Relaxed point defects in Bi2TeO6 (P212121)

Each is one defect in a periodic cell, named by the atoms that it adds and removes. Nearby atoms may have rearranged, and its site needn't be the most stable one. Unless it was free, the lattice is the bulk crystal's, which may come from another functional.

Te in place of one O atom (Bi16O47Te9, charge +5, atomic moments summing to 0.9 μB), loosely relaxed in r2SCAN:
72
Lattice="8.9925 -5.6784 0 8.9925 5.6784 0 0 0 10.6604" pbc="T T T"
O 10.968 -2.738 0.181
O 11.543 3.14 0.336
O 5.37 3.307 0.404
Bi 3.818 1.848 0.528
Bi 13.052 1.062 0.683
O 5.326 -2.173 0.79
O 8.027 3.313 0.812
O 8.09 -2.449 1.182
Te 15.56 -1.249 1.397
Te 3.78 -1.211 1.519
Te 6.856 -1.085 1.572
Bi 10.115 -1.23 1.796
Bi 9.679 4.385 1.776
O 16.927 -0.031 1.957
O 8.262 0.113 2.017
O 11.397 0.717 2.045
O 14.159 -0.187 2.242
O 5.354 -0.003 2.171
O 12.2 -3.097 2.682
O 12.786 3.281 2.993
O 6.515 3.498 3.054
O 6.697 -1.857 3.35
O 9.593 2.88 3.431
Bi 7.879 -3.929 3.486
O 0.929 0.543 3.628
O 9.703 -2.571 3.709
Bi 7.851 1.547 3.804
Te 11.194 1.647 3.892
Te 11.168 -3.807 4.05
O 9.81 0.436 4.398
Bi 14.094 -1.107 4.46
Bi 5.14 -1.321 4.833
O 12.535 0.544 4.817
O 3.377 0.638 4.818
O 15.807 0.16 5.003
O 6.913 0.013 5.375
O 11.335 -2.759 5.626
O 11.257 2.728 5.597
O 8.138 -3.449 5.788
O 5.401 -3.208 6.117
O 8.083 2.273 6.051
Bi 9.452 -1.509 6.253
O 5.382 2.372 6.323
Bi 9.585 3.962 6.437
Te 15.792 1.202 6.661
Te 6.775 1.189 6.915
Bi 12.395 1.323 7.012
Bi 3.453 1.358 7.035
O 14.311 0.06 7.13
O 5.266 -0.024 7.338
O 11.143 -0.726 7.563
O 2.247 -0.639 7.588
O 17.05 0.043 7.639
O 8.035 0.048 7.854
O 6.831 -3.529 8.333
O 9.803 -2.792 8.318
O 10.013 2.909 8.407
O 6.74 2.108 8.608
O 12.774 2.955 8.66
Bi 14.555 -1.529 8.846
O 12.609 -2.87 8.922
Bi 5.701 -1.517 8.941
Te 11.074 -1.647 9.226
Te 11.322 4.092 9.233
Bi 8.49 -4.465 9.505
O 12.562 -0.49 9.811
Bi 8.429 1.226 9.798
O 3.803 -0.44 9.878
O 1.06 -0.485 10.125
O 9.89 -0.523 10.175
O 6.814 -0.182 10.538
O 15.458 -0.13 10.457

Te in place of one O atom (Bi16O47Te9, charge -1, atomic moments summing to 0.9 μB), loosely relaxed in r2SCAN:
72
Lattice="8.9925 -5.6784 0 8.9925 5.6784 0 0 0 10.6604" pbc="T T T"
O 11.013 -2.919 0.136
O 11.124 2.816 0.066
O 5.354 -2.338 0.537
O 5.614 3.474 0.63
O 8.044 -2.403 0.821
Bi 3.915 1.32 0.805
Bi 12.953 1.514 1.048
O 8.217 3.347 0.961
Te 6.643 -1.23 1.408
Te 15.874 -1.01 1.411
Bi 9.941 -1.401 1.628
Bi 10.135 4.285 1.587
O 17.397 0.162 1.773
O 8.089 -0.094 1.996
O 14.677 0.311 2.113
O 2.389 0.607 2.233
O 11.15 0.713 2.202
O 5.268 -0.141 2.298
Te 12.828 -2.297 2.876
O 12.548 2.696 2.96
O 6.595 -2.179 3.081
O 6.962 3.968 3.206
O 9.639 -3.045 3.329
O 9.793 2.9 3.398
Bi 7.885 1.635 3.507
Bi 7.774 -4.198 3.557
Te 11.189 1.626 3.891
Te 11.129 -4.147 3.968
Bi 5.01 -1.213 4.342
O 0.773 0.288 4.424
O 9.652 0.624 4.51
O 12.402 0.461 4.76
O 6.64 0.21 4.936
O 3.409 0.415 4.893
Bi 14.694 -1.477 5.083
O 16.178 0.138 5.346
O 11.325 2.778 5.477
O 11.059 -3.139 5.643
O 7.499 2.835 5.569
O 8.029 -3.181 5.906
Bi 9.565 4.174 6.068
O 5.411 -3.343 6.183
Bi 9.548 -1.58 6.43
O 5.145 2.353 6.384
Te 6.69 1.181 6.748
Bi 12.528 1.269 6.879
Te 15.896 1.303 6.859
Bi 3.308 1.233 7.122
O 5.244 -0.034 7.227
O 14.47 0.025 7.304
O 2.137 -0.82 7.46
O 11.357 -0.813 7.596
O 17.281 0.245 7.711
O 8.169 -0.076 7.831
O 9.93 -2.781 8.307
O 9.842 2.773 8.254
O 6.868 -3.476 8.535
O 6.771 2.086 8.525
O 12.679 2.839 8.588
O 12.715 -2.947 8.868
Bi 5.518 -1.524 8.988
Bi 14.562 -1.569 9.118
Te 11.161 3.896 9.133
Te 11.269 -1.724 9.282
Bi 8.504 1.205 9.595
Bi 8.573 -4.422 9.726
O 3.562 -0.536 9.709
O 12.66 -0.584 9.958
O 9.935 5.059 10.015
O 9.984 -0.583 10.114
O 15.849 -0.1 10.345
O 6.563 -0.075 10.524

Te in place of one Bi atom (Bi15O48Te9, charge +3), loosely relaxed in r2SCAN:
72
Lattice="8.9925 -5.6784 0 8.9925 5.6784 0 0 0 10.6604" pbc="T T T"
O 15.804 -0.161 0.027
O 11.322 2.848 0.01
O 11.127 -2.648 0.284
O 5.437 -2.248 0.5
O 5.575 3.201 0.588
O 8.318 3.185 0.702
Bi 12.937 1.594 0.829
O 8.09 -2.083 0.958
Bi 3.932 1.572 1.068
Te 6.577 -1.069 1.498
Te 6.905 4.213 1.465
Bi 10.193 4.281 1.589
Bi 9.988 -1.309 1.7
O 11.325 0.749 2.15
O 7.97 0.295 2.318
O 2.264 0.636 2.277
O 8.309 5.24 2.275
O 5.114 -0.126 2.35
O 14.638 -0.517 2.54
O 12.49 2.837 2.97
O 12.563 -2.963 3.05
O 6.542 -2.11 3.114
O 9.565 2.619 3.23
O 6.843 2.841 3.162
O 9.741 -2.985 3.318
Bi 7.87 -4.273 3.704
Te 8.078 1.486 3.805
Te 11.233 1.613 3.841
Te 11.197 -4.073 3.939
Bi 4.807 -1.394 4.262
Bi 13.985 -1.438 4.413
O 9.674 0.468 4.409
O 0.779 0.442 4.594
O 12.4 0.4 4.718
O 3.457 0.499 4.847
O 6.869 0.386 4.858
O 15.833 -0.045 5.247
O 11.236 2.776 5.35
O 11.282 -2.925 5.521
O 8.074 2.398 5.568
O 7.981 -3.413 5.865
O 14.283 2.286 6.047
O 5.379 2.482 6.13
Bi 9.478 4.376 6.274
Bi 9.55 -1.676 6.44
Te 6.804 1.319 6.662
Te 15.68 1.179 6.756
Bi 12.394 1.376 6.938
Bi 3.511 1.382 7.012
O 5.424 0.092 7.136
O 14.224 0.07 7.37
O 2.144 -0.568 7.49
O 8.159 0.232 7.484
O 11.169 -0.673 7.616
O 17.088 0.074 7.692
O 6.975 2.359 8.255
O 9.977 2.971 8.282
O 6.789 -3.551 8.432
O 9.901 -2.75 8.397
O 12.808 3.021 8.488
O 12.689 -2.718 8.799
Bi 5.655 -1.377 9.024
Bi 14.534 -1.437 9.1
Te 11.333 4.086 9.129
Te 11.228 -1.567 9.313
Bi 8.581 1.461 9.534
Bi 8.453 -4.469 9.603
O 3.724 -0.382 9.677
O 12.655 -0.373 9.921
O 1.072 -0.539 10.125
O 9.952 -0.438 10.156
O 6.615 0.104 10.643

Te in place of one Bi atom (Bi15O48Te9, charge +1), loosely relaxed in r2SCAN:
72
Lattice="8.9925 -5.6784 0 8.9925 5.6784 0 0 0 10.6604" pbc="T T T"
O 11.247 2.887 0.062
O 11.184 -2.784 0.153
O 5.461 -2.278 0.547
O 14.389 -2.264 0.604
O 8.1 3.331 0.755
O 8.147 -2.321 0.887
Bi 3.934 1.586 1.041
Bi 12.969 1.562 0.951
Te 6.719 -1.201 1.507
Te 15.715 -1.2 1.46
Bi 10.017 4.285 1.565
Bi 10.047 -1.412 1.668
O 17.211 -0.078 1.985
O 2.294 0.615 2.208
O 11.312 0.719 2.182
O 8.176 -0.133 2.284
O 5.35 -0.135 2.398
O 14.418 -0.054 2.406
O 12.503 -2.958 2.972
O 12.541 2.817 2.962
O 6.58 -2.266 3.106
O 6.673 3.517 3.121
O 9.72 -3.007 3.299
O 9.644 2.653 3.27
Bi 7.882 -4.272 3.716
Te 8.057 1.329 3.845
Te 11.23 1.673 3.837
Te 11.194 -4.112 3.883
Bi 4.956 -1.345 4.288
Bi 14.051 -1.296 4.32
O 9.728 0.46 4.422
O 0.812 0.378 4.501
O 3.509 0.497 4.761
O 12.396 0.509 4.753
O 6.962 0.034 5.115
O 15.777 -0.048 5.267
O 11.235 2.819 5.394
O 11.247 -2.97 5.471
O 8.118 2.205 5.785
O 8.021 -3.469 5.936
O 5.415 2.34 6.103
O 14.302 2.301 6.108
Bi 9.524 4.177 6.326
Bi 9.521 -1.715 6.409
Te 6.789 1.16 6.738
Te 15.68 1.159 6.801
Bi 3.49 1.349 6.94
Bi 12.375 1.366 6.955
O 5.338 -0.001 7.21
O 14.193 0.079 7.397
O 2.157 -0.623 7.499
O 11.14 -0.686 7.563
O 8.087 0.054 7.694
O 16.995 0.031 7.753
O 9.97 2.924 8.248
O 9.908 -2.788 8.332
O 6.781 -3.518 8.448
O 6.863 2.161 8.374
O 12.772 2.98 8.556
O 12.704 -2.741 8.65
Bi 5.601 -1.444 9.045
Bi 14.53 -1.468 9.057
Te 11.241 -1.629 9.234
Te 11.282 4.059 9.161
Bi 8.476 1.265 9.634
Bi 8.392 -4.473 9.669
O 3.674 -0.418 9.745
O 12.632 -0.435 9.845
O 0.982 -0.557 10.072
O 9.939 -0.555 10.126
O 6.745 0.006 10.639
O 15.611 -0.003 10.566

Te in place of one Bi atom (Bi15O48Te9, charge +2, atomic moments summing to 0.9 μB), loosely relaxed in r2SCAN:
72
Lattice="8.9925 -5.6784 0 8.9925 5.6784 0 0 0 10.6604" pbc="T T T"
O 11.283 2.852 0.024
O 11.159 -2.7 0.223
O 5.447 -2.263 0.511
O 5.496 3.319 0.591
O 8.223 3.241 0.762
O 8.121 -2.207 0.921
Bi 12.933 1.583 0.862
Bi 3.945 1.582 1.062
Te 15.818 -1.335 1.48
Te 6.643 -1.132 1.491
Bi 10.117 4.289 1.583
Bi 10.015 -1.35 1.679
O 17.274 -0.264 2.16
O 11.307 0.765 2.155
O 8.08 0.032 2.297
O 2.294 0.629 2.254
O 5.23 -0.115 2.362
O 14.545 -0.258 2.468
O 12.508 2.866 2.945
O 12.551 -2.953 3.013
O 6.546 -2.19 3.096
O 6.712 3.235 3.142
O 9.746 -2.985 3.294
O 9.613 2.672 3.268
Bi 7.886 -4.253 3.705
Te 8.073 1.417 3.838
Te 11.25 1.673 3.832
Te 11.204 -4.077 3.915
Bi 4.866 -1.358 4.257
Bi 14.056 -1.379 4.346
O 9.723 0.496 4.418
O 0.803 0.434 4.563
O 12.42 0.484 4.712
O 3.491 0.516 4.811
O 6.904 0.21 5.009
O 15.84 -0.039 5.25
O 11.261 2.826 5.367
O 11.271 -2.921 5.491
O 8.081 2.328 5.68
O 8.011 -3.418 5.905
O 14.31 2.303 6.074
O 5.389 2.427 6.128
Bi 9.511 4.309 6.288
Bi 9.547 -1.683 6.43
Te 6.787 1.256 6.709
Te 15.699 1.173 6.772
Bi 12.404 1.374 6.925
Bi 3.494 1.388 6.979
O 5.372 0.073 7.206
O 14.228 0.077 7.366
O 2.158 -0.591 7.491
O 11.161 -0.665 7.599
O 8.12 0.166 7.598
O 17.071 0.063 7.713
O 6.926 2.286 8.319
O 9.962 2.951 8.261
O 6.794 -3.548 8.445
O 9.911 -2.753 8.366
O 12.789 2.994 8.514
O 12.701 -2.718 8.733
Bi 5.635 -1.411 9.027
Bi 14.539 -1.443 9.08
Te 11.305 4.066 9.131
Te 11.241 -1.585 9.281
Bi 8.439 -4.473 9.636
Bi 8.536 1.387 9.587
O 3.699 -0.417 9.716
O 12.648 -0.385 9.893
O 1.03 -0.557 10.096
O 9.947 -0.481 10.142
O 15.749 -0.094 10.627
O 6.684 0.054 10.626
